Relaxed structures from a DFT study of these cases:
- the reaction C3H9Si* + H2O → C3H10OSi + H* at a full inhibitor layer of (dimethylamino)trimethylsilane (bound by SiMe3(NMe2) + H* → SiC3H9* + C2H7N; 3.9 per nm²) on amorphous Ta2O5 with 4.7 OH per nm²
- the reaction C3H9OSi* + H2O → C3H10OSi + OH* at a full inhibitor layer of (dimethylamino)trimethylsilane (bound by SiMe3(NMe2) + H* → SiC3H9* + C2H7N; 3.9 per nm²) on amorphous Ta2O5 with 4.7 OH per nm²
- H2O adsorbed on a full inhibitor layer of (dimethylamino)trimethylsilane (bound by SiMe3(NMe2) + H* → SiC3H9* + C2H7N; 3.9 per nm²) on amorphous Ta2O5 with 4.7 OH per nm²

They can include metastable forms and reference structures, such as a clean host or a free molecule. Learned potentials proposed many of the starting structures, and made any amorphous part.

A slab (C15H54O67Si5Ta24), relaxed in r2SCAN+rVV10 with the first 49 atoms held:
165
Lattice="11.1278 0 0 -0.443 11.4116 0 0 0 32.5" pbc="T T F"
H 3.724 9.519 6
H 2.882 7.387 6.176
O 2.842 9.295 6.318
O 2.924 6.495 6.567
H 0.595 9.244 6.573
H 1.854 0.684 7.546
O 0.745 9.534 7.479
H 6.773 5.905 7.679
O 9.882 7.999 7.74
O 7.698 6.181 7.752
O 4.599 10.291 7.785
O 2.536 0.328 8.125
O 4.84 5.154 8.054
Ta 2.679 9.712 8.248
Ta 3.183 6.081 8.387
O 7.596 0.341 8.471
O 9.711 10.951 8.577
H 5.228 4.593 8.747
O 1.61 5.16 8.701
O 10.525 2.332 8.774
O 10.202 5.142 8.752
Ta 9.133 6.652 8.841
O 3.209 7.957 8.753
Ta 5.841 0.005 9.033
O 1.934 2.64 8.963
Ta 10.502 9.309 9.037
O 4.866 1.625 9.154
Ta 9.224 1.087 9.33
Ta 0.371 3.85 9.551
O 7.918 2.576 9.663
O 1.227 9.525 9.707
Ta 3.028 1.444 9.814
O 8.508 8.423 9.819
O 3.427 10.754 9.916
O -0.254 7.551 10.129
O 3.652 5.793 10.381
O 8.093 5.995 10.474
O 5.946 4.169 10.618
O 5.814 10.594 10.649
Ta 7.89 4.029 10.814
O 9.86 3.814 10.904
O 9.649 0.663 11.041
O 5.704 8.032 10.97
O 10.435 9.963 11.014
O 1.763 1.004 11.234
O 3.557 2.826 11.165
O 1.224 3.877 11.188
Ta 7.494 7.897 11.373
O 2.809 8.551 11.393
Ta 4.32 4.608 11.555
Ta 0.801 8.417 11.565
Ta 4.375 9.51 11.61
Ta -0.195 11.405 12.198
O 1.272 6.805 12.534
O 7.695 9.407 12.46
O 3.8 11.197 12.542
O -0.04 2.016 12.575
O 7.98 3.49 12.568
Ta 1.943 2.727 12.717
O 10.194 8.078 12.696
O 0.987 9.968 12.727
O 5.368 5.512 12.881
Ta 9.994 3.558 13.002
O 2.913 4.632 12.995
O 9.922 5.408 13.036
O 7.684 6.821 13.001
O 4.803 8.957 13.36
O 9.7 11.104 13.647
O 1.681 0.866 13.746
O 3.592 2.32 13.684
O 0.759 3.915 13.804
Ta 3.545 0.419 14.109
Ta 1.713 5.812 14.125
Ta 9.62 7.022 14.082
Ta 8.195 10.182 14.154
O 6.744 11.374 14.198
Ta 6.507 5.914 14.312
O 2.993 7.124 14.592
O 9.35 3.163 14.737
O 0.101 6.672 14.959
O 8.64 8.501 14.954
O 2.998 10.096 15.018
O 6.424 4.197 15.152
O 8.322 5.757 15.215
Ta 4.102 8.553 15.185
O 5.614 7.135 15.295
O 4.963 0.823 15.456
H 0.157 11.301 15.504
H -0.053 9.571 15.712
O 1.892 4.957 15.902
H 1.578 2.05 16.012
Ta 8.086 3.87 16.026
O 5.706 9.702 15.979
Ta 6.675 0.383 16.055
O 8.221 10.91 16.125
H 10.902 4.574 16.22
C -0.046 10.526 16.241
O 7.464 2.086 16.319
H 3.321 1.899 16.37
C 2.358 2.24 16.752
H 4.911 4.014 16.797
O 10.138 4.413 16.807
H 6.011 9.256 16.78
H 10.553 1.9 16.934
H 0.798 10.514 16.932
O 3.668 8.246 17.032
H 4.343 5.652 17.119
Si 2.48 4.065 17.152
Si 9.534 10.954 17.169
H 0.457 8.32 17.333
C 4.235 4.606 17.414
H 7.426 7.48 17.374
H 10.208 5.039 17.539
H 1.086 6.687 17.467
H 2.125 1.653 17.642
C 10.2 1.287 17.765
O 7.717 4.466 17.805
H 5.821 7.009 17.942
O 6.517 0.089 17.952
C 1.026 7.65 17.973
H 2.818 10.782 18.065
H 9.288 1.732 18.153
H 9.213 8.747 18.23
C 6.854 7.165 18.252
Si 2.709 8.329 18.365
H 4.549 4.513 18.453
H 10.96 1.328 18.55
C 9.216 9.78 18.579
H 0.558 3.731 18.711
C 1.518 4.247 18.758
H 9.928 6.466 18.825
H 0.482 7.535 18.914
C 2.53 10.12 18.887
H 5.043 2.52 18.996
Si 7.592 5.621 18.986
H 6.877 7.974 18.987
H 1.358 5.264 19.113
H 8.253 9.98 19.052
H 1.494 10.347 19.152
H 3.924 1.199 19.325
H 9.997 9.873 19.34
Si 6.326 0.523 19.532
H 2.114 3.727 19.518
H 3.482 6.26 19.499
C 4.856 1.662 19.645
C 9.32 5.979 19.592
H 7.967 2.395 19.672
H 3.149 10.366 19.749
C 3.455 7.321 19.751
H 9.836 5.075 19.927
H 4.472 7.626 20
H 5.192 9.597 20.012
H 8.713 0.875 20.198
C 7.792 1.46 20.208
H 5.6 4.677 20.186
C 6.604 5.014 20.444
H 9.296 6.675 20.435
C 5.716 10.38 20.557
H 4.724 2.037 20.664
H 2.847 7.433 20.653
H 6.701 9.992 20.832
H 7.114 4.195 20.955
H 6.499 5.836 21.158
H 7.573 1.712 21.251
H 5.168 10.565 21.485

A slab (C15H54O67Si5Ta24), relaxed in r2SCAN+rVV10 with the first 49 atoms held:
165
Lattice="11.1278 0 0 -0.443 11.4116 0 0 0 32.5" pbc="T T F"
H 3.724 9.519 6
H 2.882 7.387 6.176
O 2.842 9.295 6.318
O 2.924 6.495 6.567
H 0.595 9.244 6.573
H 1.854 0.684 7.546
O 0.745 9.534 7.479
H 6.773 5.905 7.679
O 9.882 7.999 7.74
O 7.698 6.181 7.752
O 4.599 10.291 7.785
O 2.536 0.328 8.125
O 4.84 5.154 8.054
Ta 2.679 9.712 8.248
Ta 3.183 6.081 8.387
O 7.596 0.341 8.471
O 9.711 10.951 8.577
H 5.228 4.593 8.747
O 1.61 5.16 8.701
O 10.525 2.332 8.774
O 10.202 5.142 8.752
Ta 9.133 6.652 8.841
O 3.209 7.957 8.753
Ta 5.841 0.005 9.033
O 1.934 2.64 8.963
Ta 10.502 9.309 9.037
O 4.866 1.625 9.154
Ta 9.224 1.087 9.33
Ta 0.371 3.85 9.551
O 7.918 2.576 9.663
O 1.227 9.525 9.707
Ta 3.028 1.444 9.814
O 8.508 8.423 9.819
O 3.427 10.754 9.916
O -0.254 7.551 10.129
O 3.652 5.793 10.381
O 8.093 5.995 10.474
O 5.946 4.169 10.618
O 5.814 10.594 10.649
Ta 7.89 4.029 10.814
O 9.86 3.814 10.904
O 9.649 0.663 11.041
O 5.704 8.032 10.97
O 10.435 9.963 11.014
O 1.763 1.004 11.234
O 3.557 2.826 11.165
O 1.224 3.877 11.188
Ta 7.494 7.897 11.373
O 2.809 8.551 11.393
Ta 4.32 4.605 11.553
Ta 0.806 8.418 11.565
Ta 4.375 9.516 11.613
Ta -0.185 11.404 12.192
O 7.704 9.414 12.446
O 1.253 6.814 12.544
O 3.802 11.212 12.531
O -0.025 2.015 12.58
O 7.976 3.495 12.564
Ta 1.952 2.735 12.728
O 10.198 8.096 12.708
O 0.996 9.977 12.723
O 5.367 5.487 12.897
Ta 9.998 3.55 12.988
O 2.9 4.646 12.988
O 9.929 5.404 13.012
O 7.676 6.812 12.996
O 4.815 8.987 13.361
O 3.631 2.344 13.655
O 9.738 11.104 13.664
O 1.716 0.888 13.775
O 0.759 3.909 13.841
Ta 3.589 0.452 14.108
Ta 1.724 5.819 14.138
Ta 9.615 7.007 14.061
Ta 8.226 10.17 14.138
O 6.829 11.405 14.209
Ta 6.499 5.909 14.324
O 2.963 7.202 14.55
O 9.313 3.113 14.689
O 8.605 8.462 14.925
O 0.065 6.598 15.006
O 3.013 10.139 15.022
O 6.403 4.203 15.203
O 8.33 5.738 15.192
Ta 4.09 8.579 15.189
H 0.076 10.11 15.226
O 5.593 7.139 15.283
O 5.051 0.803 15.433
O 2.072 5.03 15.877
Ta 8.09 3.858 16.021
O 5.729 9.708 15.986
Ta 6.736 0.358 16.083
H 3.774 2.424 16.098
H 10.837 3.866 16.103
O 8.262 10.823 16.146
H 10.865 1.543 16.187
H 2.025 2.085 16.153
H -0.245 8.778 16.346
C -0.103 9.856 16.27
O 7.527 2.07 16.369
H 10.517 5.308 16.447
C 2.882 2.46 16.719
O 10.242 4.394 16.66
H 6.143 9.188 16.69
H 0.827 10.087 16.794
O 3.637 8.302 17.028
H 5.075 4.65 17.062
Si 9.659 10.827 17.079
C 10.658 1.186 17.202
Si 2.643 4.239 17.202
H 7.738 7.589 17.213
H 4.187 6.106 17.518
H 3.042 1.813 17.583
H 9.909 1.832 17.658
C 4.254 5.029 17.672
H 0.449 1.266 17.788
O 7.796 4.538 17.768
H 6.114 7.147 17.772
H 1.134 7.22 17.83
O 6.576 0.126 17.993
H 2.19 10.937 17.958
C 7.145 7.305 18.089
H 3.879 10.965 18.434
H 0.582 3.732 18.536
Si 3.013 8.665 18.512
H 10.222 6.407 18.581
C 1.522 4.259 18.695
H 4.491 4.842 18.718
C 1.32 7.896 18.669
H 0.531 8.646 18.67
H 9.356 8.972 18.672
C 9.297 10.06 18.742
C 2.912 10.517 18.661
H 5.342 2.805 18.791
H 7.168 8.133 18.802
Si 7.837 5.768 18.887
H 1.293 5.256 19.067
H 8.303 10.318 19.105
H 8.342 2.572 19.151
C 9.596 6.06 19.404
Si 6.612 0.827 19.496
H 4.254 1.632 19.544
H 2.071 3.732 19.483
H 10.027 10.385 19.488
C 5.243 2.084 19.605
H 1.233 7.325 19.594
H 2.615 10.819 19.67
H 9.101 1.087 19.755
C 8.218 1.722 19.824
H 10.051 5.152 19.804
H 4.077 6.867 19.837
H 5.128 8.284 19.798
C 4.091 7.958 19.861
H 5.831 5.07 20.215
H 9.636 6.827 20.183
C 6.879 5.289 20.41
H 5.308 2.636 20.546
H 6.681 10.125 20.726
H 8.178 2.114 20.845
H 3.702 8.27 20.835
H 4.952 10.471 20.752
C 5.941 10.925 20.802
H 7.327 4.416 20.888
H 6.917 6.115 21.125
H 6.05 11.376 21.792

A slab (C15H52O66Si5Ta24), relaxed in r2SCAN+rVV10 with the first 49 atoms held:
162
Lattice="11.1278 0 0 -0.443 11.4116 0 0 0 32.5" pbc="T T F"
H 3.724 9.519 6
H 2.882 7.387 6.176
O 2.842 9.295 6.318
O 2.924 6.495 6.567
H 0.595 9.244 6.573
H 1.854 0.684 7.546
O 0.745 9.534 7.479
H 6.773 5.905 7.679
O 9.882 7.999 7.74
O 7.698 6.181 7.752
O 4.599 10.291 7.785
O 2.536 0.328 8.125
O 4.84 5.154 8.054
Ta 2.679 9.712 8.248
Ta 3.183 6.081 8.387
O 7.596 0.341 8.471
O 9.711 10.951 8.577
H 5.228 4.593 8.747
O 1.61 5.16 8.701
O 10.525 2.332 8.774
O 10.202 5.142 8.752
Ta 9.133 6.652 8.841
O 3.209 7.957 8.753
Ta 5.841 0.005 9.033
O 1.934 2.64 8.963
Ta 10.502 9.309 9.037
O 4.866 1.625 9.154
Ta 9.224 1.087 9.33
Ta 0.371 3.85 9.551
O 7.918 2.576 9.663
O 1.227 9.525 9.707
Ta 3.028 1.444 9.814
O 8.508 8.423 9.819
O 3.427 10.754 9.916
O -0.254 7.551 10.129
O 3.652 5.793 10.381
O 8.093 5.995 10.474
O 5.946 4.169 10.618
O 5.814 10.594 10.649
Ta 7.89 4.029 10.814
O 9.86 3.814 10.904
O 9.649 0.663 11.041
O 5.704 8.032 10.97
O 10.435 9.963 11.014
O 1.763 1.004 11.234
O 3.557 2.826 11.165
O 1.224 3.877 11.188
Ta 7.494 7.897 11.373
O 2.809 8.551 11.393
Ta 4.316 4.608 11.551
Ta 0.806 8.409 11.564
Ta 4.375 9.516 11.605
Ta -0.199 11.401 12.201
O 1.244 6.78 12.472
O 7.702 9.409 12.456
O 3.777 11.203 12.526
O -0.048 2.026 12.576
O 7.999 3.505 12.589
Ta 1.948 2.725 12.714
O 10.195 8.089 12.718
O 0.981 9.97 12.732
O 5.366 5.523 12.87
Ta 10.018 3.583 13.003
O 2.915 4.62 12.967
O 9.945 5.425 13.01
O 7.692 6.823 12.996
O 4.837 9.006 13.351
O 9.676 11.121 13.643
O 1.665 0.874 13.749
O 3.596 2.306 13.673
O 0.77 3.918 13.808
Ta 3.524 0.407 14.099
Ta 1.721 5.815 14.1
Ta 9.634 7.019 14.09
Ta 8.188 10.171 14.156
O 6.703 11.314 14.223
Ta 6.487 5.942 14.301
O 2.994 7.187 14.412
O 9.404 3.244 14.809
O 0.124 6.664 14.955
O 8.631 8.488 14.958
O 2.959 10.089 15.014
Ta 4.064 8.547 15.143
O 6.285 4.265 15.23
O 8.308 5.711 15.171
O 5.623 7.193 15.257
O 4.928 0.777 15.468
H 0.139 11.299 15.463
H -0.083 9.575 15.741
O 2.173 5.033 15.795
Ta 7.988 3.821 15.932
Ta 6.622 0.319 16.088
H 1.6 2.046 16.087
O 5.625 9.694 16.069
O 8.185 10.898 16.138
H 3.383 2.106 16.21
C -0.078 10.553 16.226
O 7.377 2.062 16.257
H 10.485 1.961 16.715
C 2.445 2.323 16.719
H 5.979 9.185 16.81
O 3.609 8.099 16.946
H 0.755 10.565 16.929
Si 2.428 4.136 17.143
Si 9.518 11.029 17.15
H 7.71 7.431 17.248
H 4.891 4.117 17.336
H 0.444 8.532 17.517
C 10.193 1.405 17.609
H 2.41 1.717 17.628
H 4.222 5.723 17.638
H 2.544 10.794 17.639
O 8.249 4.412 17.699
H 6.117 6.789 17.671
H 0.989 6.876 17.669
C 4.079 4.658 17.827
O 6.515 0.138 18.007
H 9.307 1.869 18.033
H 0.092 4.368 17.977
C 7.104 7.034 18.067
C 1.029 7.859 18.137
H 11.004 1.504 18.336
Si 2.778 8.437 18.324
H 9.291 8.879 18.338
C 1.089 4.371 18.424
C 2.858 10.28 18.548
C 9.243 9.93 18.629
H 3.889 10.578 18.722
H 6.982 7.823 18.817
H 4.14 4.49 18.902
Si 7.907 5.561 18.879
H 4.858 2.365 18.994
H 1.196 5.284 19.007
H 10.191 6.471 18.971
H 1.133 3.53 19.123
H 0.555 7.803 19.119
H 8.27 10.109 19.086
H 10.014 10.1 19.386
H 2.246 10.633 19.383
Si 6.42 0.564 19.604
H 8.107 2.405 19.611
C 9.492 6.054 19.692
C 4.934 1.671 19.833
H 6.019 4.192 19.754
H 3.321 6.514 19.809
C 3.569 7.577 19.783
H 4.657 7.664 19.767
H 4 1.113 19.88
H 8.845 0.88 20.119
C 7.94 1.485 20.173
C 6.785 4.837 20.175
H 9.976 5.206 20.18
H 9.292 6.817 20.45
H 6.645 9.749 20.523
H 4.89 9.931 20.563
H 5.025 2.261 20.748
H 6.277 5.652 20.699
H 3.213 8.021 20.717
C 5.833 10.461 20.691
H 7.347 4.264 20.913
H 7.788 1.763 21.22
H 5.895 10.775 21.737

A slab (C12H44O66Si4Ta24), relaxed in r2SCAN+rVV10 with the first 49 atoms held:
150
Lattice="11.1278 0 0 -0.443 11.4116 0 0 0 32.5" pbc="T T F"
H 3.724 9.519 6
H 2.882 7.387 6.176
O 2.842 9.295 6.318
O 2.924 6.495 6.567
H 0.595 9.244 6.573
H 1.854 0.684 7.546
O 0.745 9.534 7.479
H 6.773 5.905 7.679
O 9.882 7.999 7.74
O 7.698 6.181 7.752
O 4.599 10.291 7.785
O 2.536 0.328 8.125
O 4.84 5.154 8.054
Ta 2.679 9.712 8.248
Ta 3.183 6.081 8.387
O 7.596 0.341 8.471
O 9.711 10.951 8.577
H 5.228 4.593 8.747
O 1.61 5.16 8.701
O 10.525 2.332 8.774
O 10.202 5.142 8.752
Ta 9.133 6.652 8.841
O 3.209 7.957 8.753
Ta 5.841 0.005 9.033
O 1.934 2.64 8.963
Ta 10.502 9.309 9.037
O 4.866 1.625 9.154
Ta 9.224 1.087 9.33
Ta 0.371 3.85 9.551
O 7.918 2.576 9.663
O 1.227 9.525 9.707
Ta 3.028 1.444 9.814
O 8.508 8.423 9.819
O 3.427 10.754 9.916
O -0.254 7.551 10.129
O 3.652 5.793 10.381
O 8.093 5.995 10.474
O 5.946 4.169 10.618
O 5.814 10.594 10.649
Ta 7.89 4.029 10.814
O 9.86 3.814 10.904
O 9.649 0.663 11.041
O 5.704 8.032 10.97
O 10.435 9.963 11.014
O 1.763 1.004 11.234
O 3.557 2.826 11.165
O 1.224 3.877 11.188
Ta 7.494 7.897 11.373
O 2.809 8.551 11.393
Ta 4.321 4.618 11.559
Ta 0.809 8.404 11.566
Ta 4.376 9.509 11.62
Ta -0.201 11.396 12.204
O 7.701 9.412 12.449
O 1.254 6.781 12.486
O 3.777 11.195 12.533
O -0.039 2.021 12.557
O 8.01 3.496 12.581
Ta 1.957 2.715 12.706
O 10.198 8.09 12.716
O 0.982 9.966 12.734
O 5.357 5.563 12.872
Ta 10.043 3.588 12.959
O 2.918 4.616 12.971
O 9.934 5.431 13
O 7.684 6.831 13.007
O 4.809 8.979 13.371
O 9.669 11.126 13.643
O 1.652 0.866 13.743
O 3.586 2.299 13.677
O 0.77 3.916 13.798
Ta 3.504 0.394 14.1
Ta 1.722 5.801 14.114
Ta 9.628 7.021 14.084
Ta 8.177 10.177 14.152
O 6.665 11.293 14.209
Ta 6.471 5.962 14.323
O 2.989 7.171 14.452
O 9.419 3.189 14.755
O 0.114 6.644 14.946
O 8.628 8.498 14.949
O 2.947 10.089 15.016
O 6.299 4.258 15.169
O 8.311 5.71 15.179
Ta 4.044 8.54 15.187
O 5.602 7.179 15.333
O 4.898 0.798 15.467
H 0.067 11.385 15.581
H -0.089 9.639 15.705
O 2.161 5.008 15.815
Ta 8.027 3.785 15.85
H 1.434 2.134 15.95
Ta 6.595 0.331 16.067
O 5.591 9.702 16.09
O 8.156 10.913 16.118
O 7.371 2.069 16.239
H 3.177 1.891 16.269
C -0.119 10.568 16.278
C 2.237 2.263 16.678
H 5.9 9.245 16.88
O 3.497 8.162 16.981
H 0.717 10.549 16.978
H 10.425 1.883 17.115
H 4.887 3.767 17.139
Si 2.447 4.065 17.132
Si 9.438 10.915 17.203
H 0.865 6.696 17.358
H 0.272 8.345 17.353
H 4.463 5.45 17.466
H 1.992 1.664 17.558
O 8.515 4.276 17.616
C 4.197 4.413 17.686
C 10.051 1.218 17.899
H 8.903 5.123 17.853
C 0.835 7.619 17.935
O 6.464 0.178 17.974
H 8.941 8.648 18.019
H 2.665 10.706 18.013
H 0.182 4.207 18.134
H 9.117 1.63 18.273
Si 2.542 8.251 18.323
C 1.203 4.331 18.508
C 9.027 9.632 18.489
H 10.78 1.239 18.715
H 4.342 4.242 18.754
H 3.981 1.353 18.927
H 0.284 7.435 18.863
C 2.445 10.044 18.854
H 1.267 5.284 19.025
H 8.073 9.865 18.964
H 1.368 3.539 19.246
H 1.449 10.296 19.228
H 9.789 9.566 19.27
H 3.236 6.172 19.515
Si 6.211 0.447 19.585
H 3.156 10.27 19.648
C 3.308 7.243 19.697
C 4.636 1.434 19.795
H 4.364 7.481 19.838
H 5.287 9.428 19.785
H 7.734 2.401 19.855
H 4.883 2.489 19.93
H 8.542 0.911 20.371
C 7.588 1.44 20.355
C 5.702 10.194 20.441
H 2.795 7.457 20.64
H 4.07 1.112 20.672
H 6.698 9.866 20.746
H 5.081 10.228 21.34
H 7.309 1.649 21.393

A slab (C15H54O67Si5Ta24), relaxed in r2SCAN+rVV10 with the first 49 atoms held:
165
Lattice="11.1278 0 0 -0.443 11.4116 0 0 0 32.5" pbc="T T F"
H 3.724 9.519 6
H 2.882 7.387 6.176
O 2.842 9.295 6.318
O 2.924 6.495 6.567
H 0.595 9.244 6.573
H 1.854 0.684 7.546
O 0.745 9.534 7.479
H 6.773 5.905 7.679
O 9.882 7.999 7.74
O 7.698 6.181 7.752
O 4.599 10.291 7.785
O 2.536 0.328 8.125
O 4.84 5.154 8.054
Ta 2.679 9.712 8.248
Ta 3.183 6.081 8.387
O 7.596 0.341 8.471
O 9.711 10.951 8.577
H 5.228 4.593 8.747
O 1.61 5.16 8.701
O 10.525 2.332 8.774
O 10.202 5.142 8.752
Ta 9.133 6.652 8.841
O 3.209 7.957 8.753
Ta 5.841 0.005 9.033
O 1.934 2.64 8.963
Ta 10.502 9.309 9.037
O 4.866 1.625 9.154
Ta 9.224 1.087 9.33
Ta 0.371 3.85 9.551
O 7.918 2.576 9.663
O 1.227 9.525 9.707
Ta 3.028 1.444 9.814
O 8.508 8.423 9.819
O 3.427 10.754 9.916
O -0.254 7.551 10.129
O 3.652 5.793 10.381
O 8.093 5.995 10.474
O 5.946 4.169 10.618
O 5.814 10.594 10.649
Ta 7.89 4.029 10.814
O 9.86 3.814 10.904
O 9.649 0.663 11.041
O 5.704 8.032 10.97
O 10.435 9.963 11.014
O 1.763 1.004 11.234
O 3.557 2.826 11.165
O 1.224 3.877 11.188
Ta 7.494 7.897 11.373
O 2.809 8.551 11.393
Ta 4.32 4.607 11.556
Ta 0.801 8.419 11.566
Ta 4.375 9.511 11.61
Ta -0.192 11.406 12.194
O 1.268 6.809 12.538
O 7.691 9.411 12.457
O 3.803 11.199 12.539
O -0.033 2.017 12.579
O 7.983 3.496 12.569
Ta 1.95 2.73 12.722
O 10.187 8.081 12.693
O 0.987 9.971 12.726
O 5.37 5.5 12.886
Ta 9.999 3.559 12.998
O 2.911 4.636 12.997
O 9.935 5.409 13.035
O 7.682 6.816 12.997
O 4.808 8.959 13.358
O 9.702 11.107 13.643
O 3.615 2.324 13.666
O 1.698 0.874 13.759
O 0.765 3.914 13.813
Ta 3.565 0.429 14.11
Ta 1.709 5.82 14.13
Ta 9.62 7.022 14.08
Ta 8.199 10.179 14.147
O 6.773 11.391 14.209
Ta 6.51 5.909 14.314
O 2.999 7.126 14.581
O 9.345 3.161 14.728
O 8.625 8.49 14.945
O 0.101 6.689 14.966
O 3.01 10.104 15.013
O 6.424 4.192 15.167
O 8.327 5.75 15.205
Ta 4.103 8.556 15.183
O 5.616 7.135 15.29
H 0.177 10.982 15.357
O 5 0.814 15.452
H -0.093 9.298 15.802
O 1.885 4.985 15.917
Ta 8.092 3.865 16.029
O 5.716 9.7 15.98
Ta 6.699 0.374 16.077
H 1.705 2.031 16.14
O 8.236 10.878 16.138
H 3.485 2.176 16.153
H 10.923 4.527 16.221
C -0.04 10.316 16.19
O 7.492 2.078 16.353
H 10.626 1.815 16.606
C 2.575 2.328 16.73
H 6.075 9.218 16.738
H 4.93 4.374 16.793
O 10.147 4.395 16.8
H 0.829 10.361 16.847
O 3.649 8.257 17.022
Si 9.599 10.922 17.119
Si 2.516 4.137 17.177
H 4.213 5.892 17.336
H 7.573 7.544 17.307
C 10.398 1.283 17.533
C 4.214 4.812 17.489
H 10.225 5.027 17.526
H 2.629 1.691 17.615
H 1.159 6.835 17.65
O 7.734 4.507 17.794
H 5.946 7.089 17.831
H 0.442 8.432 17.793
O 6.52 0.094 17.979
H 9.575 1.796 18.025
H 0.15 1.351 18.179
C 6.97 7.246 18.171
C 1.131 7.737 18.266
Si 2.84 8.449 18.441
H 9.274 8.832 18.402
H 1.9 10.76 18.396
H 3.657 10.767 18.446
H 4.558 4.607 18.502
C 9.287 9.895 18.643
H 0.571 3.702 18.696
H 10.029 6.488 18.748
C 1.523 4.232 18.767
C 2.768 10.273 18.842
H 5.104 2.583 18.887
Si 7.665 5.7 18.942
H 6.976 8.065 18.896
H 8.332 10.146 19.105
H 1.343 5.236 19.151
H 0.735 7.482 19.252
H 8.121 2.47 19.438
H 10.079 10.061 19.379
Si 6.441 0.642 19.537
H 2.121 3.701 19.517
C 9.409 6.025 19.521
H 4.041 1.352 19.576
C 5.013 1.834 19.677
H 3.621 6.449 19.68
C 3.713 7.528 19.814
H 9.905 5.116 19.872
H 4.776 7.764 19.882
H 2.727 10.451 19.919
H 8.884 0.971 20.001
C 7.977 1.574 20.045
H 5.64 4.929 20.198
C 6.682 5.149 20.424
H 9.405 6.736 20.352
H 4.955 9.983 20.467
H 5.039 2.357 20.637
H 6.705 9.97 20.691
C 5.816 10.606 20.703
H 3.253 7.783 20.773
H 7.126 4.261 20.877
H 7.846 1.894 21.084
H 6.693 5.947 21.172
H 5.694 10.971 21.726

A slab (C15H52O66Si5Ta24), relaxed in r2SCAN+rVV10 with the first 49 atoms held:
162
Lattice="11.1278 0 0 -0.443 11.4116 0 0 0 32.5" pbc="T T F"
H 3.724 9.519 6
H 2.882 7.387 6.176
O 2.842 9.295 6.318
O 2.924 6.495 6.567
H 0.595 9.244 6.573
H 1.854 0.684 7.546
O 0.745 9.534 7.479
H 6.773 5.905 7.679
O 9.882 7.999 7.74
O 7.698 6.181 7.752
O 4.599 10.291 7.785
O 2.536 0.328 8.125
O 4.84 5.154 8.054
Ta 2.679 9.712 8.248
Ta 3.183 6.081 8.387
O 7.596 0.341 8.471
O 9.711 10.951 8.577
H 5.228 4.593 8.747
O 1.61 5.16 8.701
O 10.525 2.332 8.774
O 10.202 5.142 8.752
Ta 9.133 6.652 8.841
O 3.209 7.957 8.753
Ta 5.841 0.005 9.033
O 1.934 2.64 8.963
Ta 10.502 9.309 9.037
O 4.866 1.625 9.154
Ta 9.224 1.087 9.33
Ta 0.371 3.85 9.551
O 7.918 2.576 9.663
O 1.227 9.525 9.707
Ta 3.028 1.444 9.814
O 8.508 8.423 9.819
O 3.427 10.754 9.916
O -0.254 7.551 10.129
O 3.652 5.793 10.381
O 8.093 5.995 10.474
O 5.946 4.169 10.618
O 5.814 10.594 10.649
Ta 7.89 4.029 10.814
O 9.86 3.814 10.904
O 9.649 0.663 11.041
O 5.704 8.032 10.97
O 10.435 9.963 11.014
O 1.763 1.004 11.234
O 3.557 2.826 11.165
O 1.224 3.877 11.188
Ta 7.494 7.897 11.373
O 2.809 8.551 11.393
Ta 4.319 4.604 11.544
Ta 0.81 8.417 11.554
Ta 4.373 9.525 11.613
Ta -0.187 11.4 12.201
O 1.238 6.771 12.427
O 7.714 9.418 12.44
O 3.789 11.237 12.519
O -0.049 2.023 12.589
O 7.996 3.484 12.583
Ta 1.943 2.738 12.72
O 10.209 8.099 12.734
O 0.994 9.977 12.726
O 2.9 4.638 12.93
O 5.357 5.501 12.89
Ta 10.011 3.578 13.007
O 9.914 5.425 12.971
O 7.666 6.82 12.995
O 4.818 9.038 13.365
O 3.602 2.358 13.686
O 9.733 11.102 13.681
O 1.694 0.89 13.76
O 0.762 3.934 13.811
Ta 3.567 0.462 14.098
Ta 1.744 5.838 14.059
Ta 9.634 6.992 14.072
Ta 8.225 10.151 14.141
O 6.795 11.355 14.22
Ta 6.459 5.957 14.32
O 2.917 7.299 14.399
O 9.391 3.271 14.808
O 0.117 6.583 14.945
O 8.591 8.442 14.922
O 2.957 10.165 15.032
O 8.29 5.716 15.165
Ta 4.02 8.599 15.169
O 6.267 4.278 15.27
O 5.554 7.198 15.257
H 0.075 10.065 15.35
O 5.002 0.801 15.451
O 2.391 5.046 15.672
Ta 7.976 3.841 15.95
H 1.977 1.945 16.046
Ta 6.683 0.315 16.082
O 5.626 9.711 16.056
O 8.198 10.77 16.161
H 10.816 1.486 16.278
O 7.449 2.056 16.293
H 3.676 2.336 16.443
H 10.729 8.699 16.377
C -0.193 9.769 16.366
H 10.963 3.881 16.746
H 6.087 9.156 16.699
C 2.643 2.405 16.782
O 3.532 8.216 16.979
H 0.7 9.92 16.975
Si 2.209 4.19 17.056
H 7.843 7.514 17.133
Si 9.565 10.761 17.139
C 10.55 1.116 17.272
C 0.422 4.361 17.534
H 0.13 5.41 17.57
H 6.223 6.945 17.583
H 2.557 1.839 17.712
H 9.769 1.761 17.673
O 8.201 4.474 17.707
H 2.173 10.9 17.754
H 0.3 1.215 17.914
H 4.421 4.761 17.893
H 0.88 7.611 17.92
O 6.58 0.138 18.006
C 7.223 7.168 17.964
C 3.408 4.914 18.276
H 3.249 5.986 18.338
H 3.834 10.983 18.299
H 0.164 3.887 18.483
Si 3.031 8.675 18.481
C 2.865 10.529 18.509
H 5.302 2.83 18.645
H 7.131 7.981 18.689
H 9.296 8.909 18.749
Si 7.936 5.688 18.838
C 9.181 9.993 18.798
C 1.395 7.85 18.853
H 10.255 6.585 19.058
H 8.17 10.213 19.138
H 8.381 2.56 19.166
H 4.209 1.629 19.325
H 3.345 4.481 19.276
H 1.519 6.922 19.414
H 0.745 8.507 19.436
Si 6.558 0.883 19.485
C 5.171 2.121 19.466
H 2.524 10.881 19.488
H 5.239 8.68 19.604
H 9.882 10.362 19.553
H 5.743 4.901 19.724
C 9.522 6.107 19.705
H 4.488 7.086 19.722
H 9.022 1.052 19.835
C 4.294 8.158 19.753
C 8.175 1.739 19.854
C 6.729 5.119 20.131
H 9.987 5.221 20.141
H 5.13 2.691 20.396
H 9.298 6.802 20.52
H 7.084 4.239 20.668
H 3.938 8.404 20.758
H 4.818 10.641 20.821
H 8.119 2.157 20.863
H 6.614 5.93 20.856
H 6.541 10.258 20.887
C 5.816 11.075 20.865
H 6.345 0.2 21.814
